Relaxed structures: I41/amd WB(112) on I4/mmm Gd2BiO2(001)

2 cells of WB(112) on 5 of Gd2BiO2(001), with [1-10] along [2-10]; the film is strained by −0.3% and −1.7% in the plane and +0.6% along its normal. The learned potential PET-MAD placed the film on the substrate, for up to three pairs of terminations. DFT then relaxed up to 6 Å on each side of the interface, with the rest of the substrate held and the rest of the film rigid, and the same atoms of each slab alone.

The interface (48 B, 10 Bi, 20 Gd, 20 O and 48 W atoms), relaxed in r2SCAN+rVV10:
146
Lattice="3.8821 7.7642 0 -7.7642 3.8821 0 0 0 38.4" pbc="T T F"
Bi -3.891 3.882 6.652
Bi -0.009 3.882 6.652
Bi -3.891 7.764 6.652
Bi -0.009 7.764 6.652
Bi 3.873 7.764 6.652
Gd -1.952 1.942 9.115
Gd -5.835 5.824 9.115
Gd -1.952 5.824 9.115
Gd 1.93 5.824 9.115
Gd -1.952 9.706 9.115
O -0.009 1.942 10.219
O -5.832 3.883 10.219
O -1.95 3.883 10.219
O 1.932 3.883 10.219
O -3.891 5.825 10.219
O -0.009 5.825 10.219
O -1.95 7.765 10.219
O 1.932 7.765 10.219
O -3.891 9.707 10.219
O -0.009 9.707 10.219
Gd -3.893 3.885 11.298
Gd -0.011 3.885 11.298
Gd -3.893 7.767 11.298
Gd -0.011 7.767 11.298
Gd 3.871 7.767 11.298
Bi -1.941 1.941 13.498
Bi -5.823 5.823 13.498
Bi -1.941 5.823 13.498
Bi 1.941 5.823 13.498
Bi -1.941 9.705 13.498
Gd -3.898 3.866 15.744
Gd -0.002 3.895 15.724
Gd -3.881 7.763 15.741
Gd 0.001 7.772 15.773
Gd -3.888 11.623 15.752
O -0.012 1.945 16.849
O -5.832 3.842 16.894
O -1.944 3.892 16.857
O 1.933 3.882 16.865
O -3.895 5.815 16.878
O 0.008 5.821 16.903
O -1.949 7.781 16.898
O 1.945 7.755 16.908
O -3.879 9.686 16.901
O -0.011 9.709 16.913
Gd -5.856 5.803 17.949
Gd -1.945 1.963 17.977
Gd -1.945 5.834 17.967
Gd 1.967 5.803 18
Gd -1.954 9.692 18.074
B -3.809 9.011 20.429
B 0.395 4.452 20.481
B -5.714 5.086 20.524
B -3.977 5.402 20.476
B -0.408 6.023 20.454
B -2.368 2.143 20.566
B 2.313 8.342 20.558
W -1.898 4.368 20.806
W -5.304 7.298 20.794
W 0.027 8.256 20.794
W -3.419 11.213 20.77
B -2.113 9.319 20.933
W -0.057 2.261 21.093
W -4.405 3.228 21.097
W 1.865 6.141 21.138
W -2.498 7.072 21.109
B -2.267 10.631 22.609
B -0.825 3.83 22.668
B -4.219 6.755 22.658
B 1.091 7.713 22.663
W -5.79 5.133 22.833
W -0.475 6.053 22.838
W -3.831 9.012 22.816
W -2.406 2.173 22.852
W 1.422 3.938 23.239
W -2.958 4.893 23.244
W 3.362 7.817 23.218
W -1.019 8.776 23.215
B -0.143 2.297 23.362
B -4.526 3.255 23.356
B 1.785 6.177 23.372
B -2.587 7.123 23.374
B -1.293 1.642 24.766
B -4.701 4.556 24.762
B 0.638 5.53 24.766
B -2.759 8.445 24.759
W -0.944 3.881 24.941
W -4.333 6.812 24.935
W 1.001 7.765 24.938
W -2.392 10.692 24.924
W -3.445 2.717 25.399
W -6.835 5.626 25.401
W -1.499 6.6 25.397
W -4.893 9.512 25.394
B 1.278 3.999 25.581
B -3.09 4.968 25.58
B 3.219 7.881 25.581
B -1.149 8.85 25.58
B 0.15 3.342 26.921
B -3.244 6.254 26.921
B 2.091 7.224 26.921
B -1.303 10.136 26.921
W -1.427 1.709 27.101
W -4.824 4.621 27.099
W 0.514 5.591 27.101
W -2.883 8.503 27.099
W -1.991 4.406 27.545
W -5.38 7.332 27.546
W -0.05 8.288 27.545
W -3.439 11.214 27.546
B 0.802 1.81 27.712
B -3.57 2.775 27.712
B 2.743 5.693 27.712
B -1.629 6.657 27.712
B -0.343 1.158 29.099
B -3.734 4.08 29.097
B 1.598 5.04 29.099
B -1.793 7.962 29.097
W 0.015 3.401 29.259
W -3.373 6.328 29.258
W 1.956 7.283 29.259
W -1.432 10.21 29.258
W -2.479 2.21 29.639
W -5.858 5.157 29.639
W -0.538 6.092 29.639
W -3.917 9.039 29.639
B -2.119 4.465 29.825
B -5.504 7.398 29.824
B -0.178 8.348 29.825
B -3.563 11.28 29.824
W -0.463 1.189 31.354
W -3.833 4.153 31.352
W 1.478 5.071 31.354
W -1.892 8.035 31.352
W -1.041 3.929 31.661
W -4.429 6.858 31.661
W 0.9 7.811 31.661
W -2.488 10.74 31.661
B 1.05 2.827 31.76
B -2.295 5.843 31.762
B 2.991 6.709 31.76
B -0.354 9.725 31.762
B -2.541 2.237 31.988
B -5.916 5.19 31.99
B -0.6 6.119 31.988
B -3.975 9.072 31.99

The strained slab of I41/amd WB(112) alone (48 B and 48 W atoms), relaxed in r2SCAN+rVV10:
96
Lattice="3.8821 7.7642 0 -7.7642 3.8821 0 0 0 25.6" pbc="T T F"
B -2.368 2.153 7.019
B -5.757 5.079 7.019
B -0.427 6.035 7.019
B -3.816 8.961 7.019
B 0.36 4.483 7.214
B -4.044 5.381 7.215
B 2.301 8.365 7.214
B -2.103 9.263 7.216
W -1.932 4.372 7.37
W -5.331 7.281 7.37
W 0.009 8.255 7.37
W -3.39 11.163 7.37
W -0.071 2.243 7.664
W -4.451 3.188 7.664
W 1.87 6.125 7.664
W -2.51 7.07 7.664
B -0.839 3.811 9.193
B -4.226 6.743 9.193
B 1.102 7.693 9.193
B -2.284 10.625 9.193
W -2.421 2.165 9.396
W -5.799 5.115 9.395
W -0.48 6.047 9.396
W -3.858 8.997 9.395
W 1.416 3.923 9.757
W -2.962 4.872 9.757
W 3.357 7.805 9.757
W -1.021 8.754 9.757
B -0.164 2.284 9.933
B -4.54 3.238 9.933
B 1.777 6.166 9.933
B -2.599 7.12 9.933
B -1.31 1.633 11.312
B -4.707 4.544 11.312
B 0.631 5.515 11.312
B -2.766 8.426 11.312
W -0.947 3.873 11.481
W -4.34 6.793 11.481
W 0.994 7.755 11.481
W -2.399 10.675 11.481
W -3.452 2.705 11.953
W -6.849 5.615 11.953
W -1.511 6.587 11.953
W -4.908 9.497 11.953
B 1.267 3.987 12.131
B -3.102 4.956 12.13
B 3.208 7.869 12.131
B -1.161 8.838 12.13
B 0.139 3.329 13.471
B -3.256 6.242 13.471
B 2.08 7.211 13.471
B -1.315 10.124 13.471
W -4.835 4.608 13.649
W -2.894 8.49 13.649
W -1.438 1.697 13.651
W 0.503 5.579 13.651
W -2.002 4.394 14.095
W -5.392 7.319 14.096
W -0.061 8.276 14.095
W -3.451 11.202 14.096
B 0.791 1.798 14.263
B -3.582 2.763 14.263
B 2.732 5.68 14.263
B -1.64 6.645 14.263
B -0.354 1.145 15.649
B -3.745 4.067 15.648
B 1.587 5.027 15.649
B -1.804 7.949 15.648
W 0.004 3.388 15.809
W -3.384 6.316 15.809
W 1.945 7.27 15.809
W -1.443 10.198 15.809
W -2.49 2.198 16.189
W -5.87 5.144 16.189
W -0.549 6.08 16.189
W -3.929 9.026 16.189
B -2.131 4.453 16.375
B -5.516 7.386 16.375
B -0.19 8.335 16.375
B -3.575 11.268 16.375
W -0.475 1.177 17.904
W -3.845 4.141 17.903
W 1.466 5.059 17.904
W -1.904 8.023 17.903
W -1.052 3.916 18.212
W -4.441 6.846 18.211
W 0.889 7.798 18.212
W -2.5 10.728 18.211
B 1.039 2.815 18.31
B -2.307 5.83 18.312
B 2.98 6.697 18.31
B -0.366 9.713 18.312
B -2.552 2.225 18.539
B -5.927 5.178 18.54
B -0.611 6.107 18.539
B -3.986 9.06 18.54

The interface (48 B, 10 Bi, 20 Gd, 20 O and 48 W atoms), relaxed in r2SCAN+rVV10:
146
Lattice="3.8821 7.7642 0 -7.7642 3.8821 0 0 0 38.4" pbc="T T F"
Gd -1.943 1.944 7.007
Gd -5.825 5.826 7.007
Gd -1.943 5.826 7.007
Gd 1.939 5.826 7.007
Gd -1.943 9.708 7.007
O -3.884 1.944 7.958
O -0.002 1.944 7.958
O -5.825 3.884 7.961
O -1.942 3.884 7.961
O 1.94 3.884 7.961
O -3.884 5.827 7.958
O -0.002 5.827 7.958
O -1.942 7.766 7.961
O 1.94 7.766 7.961
O -3.884 9.709 7.958
Gd -0.004 0.002 9.181
Gd -3.886 3.884 9.181
Gd -0.004 3.884 9.181
Gd -3.886 7.766 9.181
Gd -0.004 7.766 9.181
Bi -1.941 1.941 11.231
Bi -5.823 5.823 11.231
Bi -1.941 5.823 11.231
Bi 1.941 5.823 11.231
Bi -1.941 9.705 11.231
Gd -7.739 3.889 13.397
Gd -3.905 3.901 13.41
Gd 0.003 3.895 13.359
Gd -3.867 7.788 13.399
Gd -0.012 7.821 13.379
O 0.014 1.958 14.505
O -1.946 3.894 14.487
O 1.951 3.905 14.501
O -0.006 5.862 14.452
O 1.945 7.803 14.498
O -3.896 1.97 14.57
O -5.826 3.896 14.598
O -3.892 5.846 14.553
O -1.939 7.808 14.563
O -3.858 9.721 14.565
Gd -1.92 1.964 15.642
Gd -1.923 5.834 15.607
Gd 1.922 5.862 15.589
Gd -5.846 5.87 15.665
Gd -1.933 9.724 15.723
Bi 0.008 4.095 17.578
Bi -0.037 0.185 17.854
Bi -3.602 3.71 17.88
Bi -0.012 7.649 17.852
Bi -4.071 7.713 17.975
B -0.502 2.153 20.008
B -4.916 3.054 19.984
B 1.458 5.961 20.041
B -2.837 6.937 20.03
W -4.405 5.311 20.208
W 1.884 8.197 20.15
W -0.045 4.308 20.317
W -2.517 9.17 20.286
B 1.21 2.445 20.41
B -2.125 5.394 20.426
B 3.114 6.339 20.54
W -2.557 3.156 20.586
W -6.935 4.115 20.575
W -0.59 7.038 20.593
B -0.269 9.303 20.552
W -4.992 7.989 20.654
B 1.053 3.758 22.148
B -3.33 4.753 22.079
B 2.978 7.656 22.072
B -1.364 8.629 22.1
W -0.531 2.146 22.314
W -4.913 3.103 22.305
W 1.411 6.032 22.332
W -2.951 6.979 22.318
W -1.109 4.852 22.735
W -5.471 5.811 22.711
W 0.853 8.741 22.702
W -3.526 9.699 22.7
B -2.676 3.22 22.89
B -7.041 4.172 22.892
B -0.723 7.096 22.909
B -5.098 8.054 22.93
B -3.807 2.553 24.246
B 0.57 1.587 24.257
B 2.512 5.477 24.259
B -1.871 6.438 24.261
W 0.927 3.84 24.435
W -3.452 4.798 24.408
W 2.878 7.719 24.41
W -1.498 8.679 24.416
W -1.577 2.662 24.885
W -5.942 3.628 24.895
W 0.364 6.544 24.896
W -4.001 7.512 24.892
B -1.221 4.911 25.074
B -5.589 5.88 25.073
B 0.72 8.793 25.074
B -3.648 9.763 25.073
B -2.348 4.254 26.414
B -5.743 7.167 26.413
B -0.407 8.136 26.414
B -3.802 11.049 26.413
W 0.442 1.651 26.592
W -3.926 2.621 26.593
W 2.383 5.533 26.592
W -1.985 6.503 26.593
W -0.115 4.362 27.038
W -4.49 5.318 27.038
W 1.826 8.244 27.038
W -2.549 9.2 27.038
B -1.697 2.723 27.205
B -6.069 3.687 27.206
B 0.244 6.605 27.205
B -4.128 7.569 27.206
B -2.842 2.07 28.592
B -6.233 4.992 28.59
B -0.901 5.952 28.592
B -4.292 8.874 28.59
W -2.484 4.313 28.752
W -5.872 7.24 28.751
W -0.543 8.195 28.752
W -3.931 11.122 28.751
W -0.593 2.187 29.132
W -4.978 3.122 29.131
W 1.348 6.069 29.132
W -3.037 7.004 29.131
B -0.239 4.428 29.317
B -4.618 5.378 29.318
B 1.702 8.311 29.317
B -2.677 9.26 29.318
W -2.962 2.101 30.847
W -6.332 5.066 30.846
W -1.021 5.983 30.847
W -4.391 8.948 30.846
W 0.836 3.888 31.154
W -3.54 4.841 31.154
W 2.777 7.77 31.154
W -1.598 8.723 31.154
B -1.449 3.739 31.253
B -4.794 6.755 31.255
B 0.492 7.622 31.253
B -2.853 10.637 31.255
B -0.651 2.22 31.483
B -5.04 3.149 31.481
B 1.29 6.103 31.483
B -3.099 7.031 31.481
